Relaxed structures: Fm-3m Au(100) on Fm-3m RbCl(100)

5 cells of Au(100) on 2 of RbCl(100), with [031] along [001]; the film is strained by +0.8% and +0.8% in the plane and −1.4% along its normal. The learned potential PET-MAD placed the film on the substrate, for up to three pairs of terminations. DFT then relaxed up to 6 Å on each side of the interface, with the rest of the substrate held and the rest of the film rigid, and the same atoms of each slab alone.

The interface (Au30Cl12Rb12), relaxed in r2SCAN+rVV10:
54
Lattice="4.634 4.634 0 -4.634 4.634 0 0 0 43.2" pbc="T T F"
Cl -0.005 0.005 6.825
Rb -2.32 2.321 6.828
Rb 2.314 2.321 6.828
Cl -0.005 4.639 6.825
Rb 0.008 0.008 10.085
Cl -2.314 2.324 10.075
Cl 2.32 2.324 10.075
Rb 0.008 4.642 10.085
Cl 0 0 13.37
Rb -2.317 2.317 13.37
Rb 2.317 2.317 13.37
Cl 0 4.634 13.37
Rb 0 0 16.647
Cl -2.317 2.317 16.647
Cl 2.317 2.317 16.647
Rb 0 4.634 16.647
Rb -2.311 2.315 19.944
Cl -4.618 4.641 19.911
Cl 0.017 4.624 19.913
Rb -2.29 6.949 19.901
Cl -2.272 6.945 23.123
Rb -4.597 4.641 23.156
Rb 0.032 4.619 23.161
Cl -2.294 2.319 23.315
Au -2.322 2.42 26.161
Au 0.483 1.49 26.313
Au 1.385 4.247 26.325
Au -1.392 5.224 26.31
Au -0.493 7.982 26.322
Au 2.311 2.415 28.32
Au -0.5 3.338 28.261
Au -3.239 4.242 28.261
Au 3.233 5.23 28.266
Au 0.487 6.133 28.265
Au 0.458 1.483 30.296
Au -2.323 2.418 30.308
Au 1.375 4.271 30.296
Au -1.388 5.197 30.297
Au -0.468 7.988 30.297
Au 2.311 2.417 32.314
Au -0.469 3.344 32.314
Au -3.25 4.271 32.314
Au 3.238 5.197 32.314
Au 0.457 6.124 32.314
Au 0.453 1.483 34.35
Au -2.327 2.409 34.35
Au 1.38 4.263 34.35
Au -1.401 5.19 34.35
Au -0.474 7.97 34.35
Au 2.308 2.409 36.355
Au -0.472 3.336 36.355
Au -3.252 4.263 36.355
Au 3.235 5.19 36.355
Au 0.455 6.117 36.355

The strained slab of Fm-3m Au(100) alone (Au30), relaxed in r2SCAN+rVV10:
30
Lattice="4.634 4.634 0 -4.634 4.634 0 0 0 24" pbc="T T F"
Au 0.459 1.487 6.987
Au -2.322 2.414 6.987
Au 1.385 4.268 6.987
Au -1.395 5.194 6.987
Au -0.468 7.975 6.987
Au 2.312 2.414 8.97
Au -0.469 3.341 8.97
Au -3.249 4.268 8.97
Au 3.238 5.195 8.97
Au 0.458 6.122 8.97
Au 0.458 1.489 10.992
Au -2.322 2.415 10.992
Au 1.385 4.269 10.992
Au -1.396 5.196 10.992
Au -0.469 7.976 10.992
Au 2.312 2.416 13.01
Au -0.469 3.342 13.01
Au -3.249 4.269 13.01
Au 3.238 5.196 13.01
Au 0.458 6.123 13.01
Au 0.454 1.481 15.047
Au -2.327 2.408 15.047
Au 1.381 4.262 15.047
Au -1.4 5.189 15.047
Au -0.473 7.969 15.047
Au 2.309 2.408 17.051
Au -0.471 3.335 17.051
Au -3.252 4.262 17.051
Au 3.236 5.189 17.051
Au 0.456 6.115 17.051
